Relaxed structures from a DFT study of an adatom of Al on free-standing monolayer phosphorene

They can include metastable forms and reference structures, such as a clean host or a free molecule. Learned potentials proposed many of the starting structures, and made any amorphous part.

A slab (AlP144, net moment 1 μB), relaxed in rev-vdW-DF2:
145
Lattice="19.8523 0 0 0 27.2467 0 0 0 18" pbc="T T F"
P 1.725 25.311 7.139
P 18.128 25.311 7.14
P 0 26.754 7.152
P 0 22.249 7.307
P 0 17.763 7.446
P 1.678 20.786 7.382
P 4.971 20.802 7.425
P 8.267 20.82 7.425
P 11.585 20.82 7.425
P 14.881 20.801 7.424
P 18.174 20.786 7.381
P 3.318 22.296 7.405
P 6.61 22.315 7.415
P 9.926 22.311 7.418
P 13.242 22.315 7.414
P 16.534 22.295 7.404
P 4.952 25.411 7.416
P 8.272 25.37 7.427
P 11.581 25.37 7.426
P 14.901 25.411 7.416
P 3.281 26.896 7.419
P 16.571 26.896 7.418
P 6.62 8.691 7.543
P 9.926 8.677 7.546
P 13.233 8.691 7.543
P 1.654 11.73 7.528
P 4.962 11.733 7.522
P 8.272 11.735 7.516
P 11.58 11.735 7.516
P 14.89 11.733 7.522
P 18.198 11.73 7.528
P 0 13.223 7.506
P 3.307 13.224 7.505
P 6.616 13.227 7.504
P 9.926 13.229 7.502
P 13.236 13.227 7.504
P 16.545 13.224 7.504
P 1.656 16.273 7.465
P 4.966 16.271 7.472
P 8.271 16.279 7.473
P 11.581 16.279 7.472
P 14.886 16.271 7.471
P 18.197 16.273 7.464
P 3.312 17.762 7.451
P 6.614 17.772 7.462
P 9.926 17.772 7.459
P 13.238 17.772 7.462
P 16.54 17.762 7.45
P 6.626 26.88 7.459
P 9.926 26.866 7.463
P 13.226 26.88 7.459
P 4.945 2.641 7.587
P 14.908 2.641 7.588
P 8.265 2.654 7.556
P 11.588 2.654 7.556
P 3.289 4.13 7.63
P 6.599 4.136 7.583
P 9.927 4.144 7.566
P 13.254 4.136 7.583
P 16.563 4.13 7.63
P 1.653 7.187 7.612
P 4.964 7.196 7.563
P 8.268 7.189 7.558
P 11.585 7.189 7.557
P 14.888 7.196 7.563
P 18.2 7.187 7.612
P 0 8.679 7.575
P 3.303 8.683 7.566
P 16.549 8.683 7.566
P 1.606 2.654 7.727
P 18.247 2.654 7.727
P 0 4.184 7.658
P 1.59 24.578 9.288
P 18.262 24.578 9.289
P 0 23.043 9.437
P 1.645 20.061 9.534
P 18.207 20.061 9.534
P 3.295 23.124 9.542
P 6.6 23.097 9.537
P 9.926 23.084 9.542
P 13.253 23.096 9.536
P 16.557 23.123 9.541
P 4.955 24.607 9.534
P 8.268 24.577 9.546
P 11.584 24.577 9.545
P 14.897 24.606 9.533
Al -0.001 26.559 9.511
P 6.632 0.311 9.611
P 9.926 0.34 9.612
P 13.221 0.311 9.611
P 3.241 0.352 9.631
P 16.612 0.352 9.63
P 8.275 10.976 9.648
P 11.577 10.976 9.648
P 0 14.028 9.624
P 3.306 14.029 9.622
P 6.618 14.026 9.622
P 9.926 14.026 9.62
P 13.234 14.026 9.622
P 16.547 14.029 9.622
P 1.652 15.522 9.605
P 4.962 15.519 9.606
P 8.272 15.521 9.605
P 11.58 15.521 9.604
P 14.89 15.519 9.606
P 18.2 15.522 9.604
P 0 18.562 9.568
P 3.299 18.57 9.569
P 6.617 18.564 9.581
P 9.926 18.573 9.576
P 13.235 18.564 9.581
P 16.553 18.57 9.569
P 4.958 20.057 9.561
P 8.268 20.063 9.559
P 11.584 20.063 9.558
P 14.894 20.057 9.56
P 4.963 1.778 9.683
P 8.269 1.829 9.662
P 11.584 1.829 9.662
P 14.89 1.777 9.683
P 6.615 4.928 9.704
P 9.926 4.922 9.689
P 13.238 4.928 9.704
P 3.328 4.957 9.746
P 16.525 4.957 9.746
P 4.979 6.444 9.694
P 8.273 6.417 9.687
P 11.579 6.417 9.687
P 14.874 6.444 9.694
P 0 9.492 9.688
P 3.312 9.491 9.681
P 6.62 9.485 9.663
P 9.926 9.479 9.663
P 13.232 9.485 9.663
P 16.54 9.491 9.681
P 1.656 10.983 9.667
P 4.968 10.981 9.656
P 14.885 10.981 9.656
P 18.196 10.983 9.667
P 0 4.967 9.77
P 1.672 6.452 9.756
P 18.18 6.452 9.756
P 1.834 2.089 9.903
P 18.018 2.089 9.903
P 0 1.197 10.861

A slab (AlP144, charge -1), relaxed in r2SCAN+rVV10:
145
Lattice="19.7268 0 0 0 27.5215 0 0 0 18" pbc="T T F"
P 18.041 25.51 7.121
P 1.663 16.442 7.344
P 18.087 16.445 7.345
P 0.013 17.906 7.346
P 1.733 20.94 7.306
P 18.078 20.986 7.334
P 0.063 22.386 7.272
P 1.737 25.557 7.289
P 13.091 4.32 7.409
P 4.911 7.302 7.421
P 8.193 7.319 7.399
P 11.469 7.314 7.404
P 14.769 7.282 7.437
P 16.428 8.738 7.431
P 19.701 8.74 7.444
P 3.251 8.752 7.421
P 6.548 8.784 7.391
P 9.831 8.799 7.385
P 13.131 8.766 7.396
P 1.637 11.87 7.373
P 4.924 11.879 7.364
P 8.213 11.881 7.362
P 11.502 11.875 7.361
P 14.789 11.868 7.366
P 18.076 11.865 7.374
P 3.279 13.344 7.362
P 9.861 13.349 7.359
P 13.149 13.342 7.362
P 16.435 13.337 7.365
P 19.719 13.337 7.365
P 6.569 13.35 7.359
P 4.958 16.442 7.356
P 8.241 16.454 7.364
P 11.52 16.458 7.368
P 14.799 16.452 7.362
P 3.314 17.908 7.356
P 6.597 17.92 7.366
P 9.88 17.929 7.373
P 13.162 17.929 7.377
P 16.445 17.918 7.362
P 4.99 21.022 7.382
P 14.793 21.028 7.399
P 8.262 21.057 7.401
P 11.538 21.063 7.412
P 3.332 22.467 7.378
P 6.612 22.517 7.403
P 9.898 22.534 7.424
P 13.181 22.534 7.435
P 16.449 22.483 7.405
P 8.254 25.635 7.44
P 0.009 26.911 7.383
P 4.886 2.688 7.547
P 8.187 2.719 7.481
P 11.503 2.773 7.453
P 6.521 4.164 7.487
P 9.825 4.195 7.458
P 1.616 7.272 7.48
P 18.066 7.262 7.494
P 4.932 25.683 7.462
P 11.575 25.689 7.491
P 14.831 25.699 7.541
P 3.264 27.133 7.512
P 6.607 27.11 7.47
P 9.891 27.119 7.458
P 14.72 2.785 7.566
P 3.229 4.144 7.56
P 16.436 4.173 7.583
P 13.207 27.178 7.571
P 1.577 2.669 7.725
P 19.664 4.128 7.676
P 16.552 27.083 7.701
P 18.042 2.655 7.845
P 18.194 24.633 9.164
P 0.078 23.19 9.343
P 1.648 15.635 9.438
P 4.94 15.632 9.447
P 18.085 15.633 9.439
P 0.022 18.716 9.435
P 3.321 18.712 9.45
P 1.674 20.175 9.411
P 18.111 20.19 9.429
P 1.656 24.728 9.352
P 9.882 0.453 9.528
P 11.511 1.924 9.547
P 6.552 5.049 9.548
P 13.096 5.047 9.519
P 9.833 5.057 9.53
P 4.919 6.526 9.521
P 8.191 6.519 9.499
P 11.467 6.535 9.503
P 14.739 6.522 9.543
P 3.275 9.614 9.494
P 6.561 9.618 9.475
P 9.839 9.618 9.471
P 13.13 9.604 9.478
P 16.42 9.604 9.502
P 19.713 9.612 9.511
P 1.631 11.08 9.474
P 4.917 11.083 9.462
P 8.201 11.092 9.461
P 11.492 11.077 9.458
P 14.777 11.071 9.465
P 18.065 11.074 9.476
P 0.002 14.167 9.45
P 3.291 14.167 9.45
P 6.582 14.162 9.451
P 9.868 14.161 9.452
P 13.154 14.161 9.454
P 16.442 14.164 9.453
P 8.227 15.631 9.452
P 11.512 15.631 9.455
P 14.798 15.63 9.451
P 6.608 18.725 9.462
P 9.886 18.738 9.469
P 13.165 18.729 9.476
P 16.461 18.726 9.457
P 4.962 20.188 9.465
P 8.243 20.205 9.481
P 11.529 20.207 9.49
P 14.814 20.194 9.479
P 3.328 23.279 9.485
P 6.608 23.326 9.497
P 9.899 23.339 9.52
P 13.18 23.323 9.541
P 16.477 23.287 9.512
P 4.948 24.775 9.516
P 8.248 24.801 9.521
P 6.612 0.379 9.562
P 13.205 0.543 9.634
P 4.951 1.813 9.62
P 8.216 1.884 9.561
P 14.747 2.077 9.611
P 3.284 5.058 9.615
P 16.382 5.055 9.641
P 1.642 6.53 9.599
P 18.035 6.526 9.616
P 11.546 24.811 9.559
P 14.836 24.79 9.577
P 3.257 0.4 9.655
P 19.705 5.075 9.699
Al 19.115 26.98 9.664
P 16.868 0.065 9.849
P 1.875 2.118 9.868
P 17.853 2.088 10.017
P 0.09 1.313 10.879

A slab (AlP144, charge -1), relaxed in rev-vdW-DF2:
145
Lattice="19.8523 0 0 0 27.2467 0 0 0 18" pbc="T T F"
P 18.147 25.27 7.082
P 3.3 13.207 7.229
P 6.613 13.213 7.229
P 9.925 13.211 7.232
P 13.233 13.204 7.235
P 16.539 13.198 7.236
P 19.844 13.199 7.234
P 1.669 16.256 7.169
P 4.984 16.255 7.184
P 8.288 16.266 7.196
P 11.588 16.269 7.2
P 14.886 16.264 7.19
P 18.197 16.259 7.17
P 0.008 17.747 7.17
P 3.33 17.748 7.179
P 6.634 17.759 7.194
P 9.937 17.766 7.203
P 13.239 17.766 7.205
P 16.543 17.756 7.187
P 1.735 20.736 7.153
P 5.009 20.818 7.236
P 14.872 20.81 7.244
P 18.183 20.78 7.179
P 0.053 22.209 7.151
P 1.735 25.316 7.233
P 1.648 11.709 7.269
P 4.957 11.718 7.26
P 8.267 11.719 7.261
P 11.576 11.711 7.261
P 14.883 11.705 7.265
P 18.191 11.704 7.272
P 8.303 20.851 7.259
P 11.601 20.855 7.269
P 3.341 22.29 7.26
P 6.644 22.337 7.287
P 13.256 22.347 7.316
P 16.536 22.293 7.281
P 9.951 22.351 7.31
P 4.95 7.195 7.406
P 8.253 7.204 7.392
P 11.55 7.19 7.402
P 14.866 7.163 7.434
P 16.535 8.644 7.402
P 3.28 8.669 7.383
P 6.601 8.696 7.355
P 9.902 8.703 7.355
P 13.217 8.672 7.365
P 19.83 8.65 7.41
P 4.954 25.439 7.41
P 8.301 25.386 7.398
P 11.64 25.434 7.448
P 19.85 26.692 7.351
P 9.949 26.892 7.45
P 8.248 2.667 7.51
P 11.584 2.715 7.491
P 6.575 4.139 7.51
P 9.899 4.162 7.492
P 13.187 4.277 7.452
P 18.186 7.149 7.489
P 1.636 7.166 7.469
P 14.919 25.44 7.495
P 3.275 26.912 7.484
P 6.645 26.885 7.454
P 4.927 2.643 7.562
P 14.828 2.72 7.591
P 3.264 4.127 7.574
P 16.544 4.144 7.612
P 13.284 26.94 7.555
P 1.592 2.636 7.722
P 19.805 4.128 7.675
P 16.645 26.857 7.675
P 18.181 2.625 7.849
P 18.29 24.377 9.141
P 0 14.022 9.34
P 3.309 14.021 9.34
P 6.62 14.014 9.343
P 9.927 14.012 9.346
P 13.236 14.013 9.349
P 16.546 14.018 9.345
P 1.656 15.511 9.305
P 4.968 15.507 9.317
P 8.276 15.505 9.326
P 11.583 15.504 9.33
P 14.89 15.505 9.322
P 18.198 15.51 9.307
P 0.014 18.505 9.297
P 3.333 18.501 9.311
P 6.64 18.512 9.328
P 9.939 18.523 9.336
P 13.242 18.513 9.342
P 16.561 18.513 9.319
P 1.676 19.986 9.282
P 4.984 19.998 9.342
P 18.219 20.002 9.3
P 0.066 22.919 9.277
P 1.649 24.485 9.313
P 1.645 11.011 9.422
P 4.953 11.015 9.409
P 8.258 11.022 9.411
P 11.569 11.005 9.409
P 14.874 10.998 9.415
P 18.183 11.005 9.426
P 8.286 20.013 9.362
P 11.594 20.012 9.371
P 14.901 20 9.352
P 3.334 23.012 9.42
P 16.57 22.994 9.441
P 6.636 23.055 9.433
P 8.251 6.483 9.54
P 11.551 6.491 9.547
P 3.301 9.523 9.477
P 6.607 9.526 9.459
P 9.905 9.523 9.458
P 13.217 9.508 9.466
P 16.529 9.51 9.491
P 19.842 9.521 9.496
P 13.256 23.041 9.474
P 9.949 23.061 9.458
P 4.966 24.529 9.483
P 14.926 24.528 9.548
P 8.29 24.55 9.496
P 11.612 24.552 9.533
P 6.65 0.34 9.596
P 9.941 0.405 9.575
P 8.268 1.867 9.622
P 11.586 1.902 9.617
P 6.599 4.992 9.604
P 9.902 4.994 9.593
P 13.194 4.976 9.59
P 1.664 6.502 9.632
P 4.959 6.498 9.551
P 14.843 6.484 9.585
P 3.266 0.369 9.673
P 13.283 0.483 9.674
P 4.979 1.8 9.667
P 14.847 2.036 9.671
P 3.315 5.005 9.665
P 16.497 4.992 9.703
P 19.845 5.018 9.739
P 18.16 6.491 9.655
Al 19.228 26.725 9.653
P 16.954 0.091 9.859
P 1.891 2.127 9.893
P 17.988 2.125 10.051
P 0.094 1.312 10.918
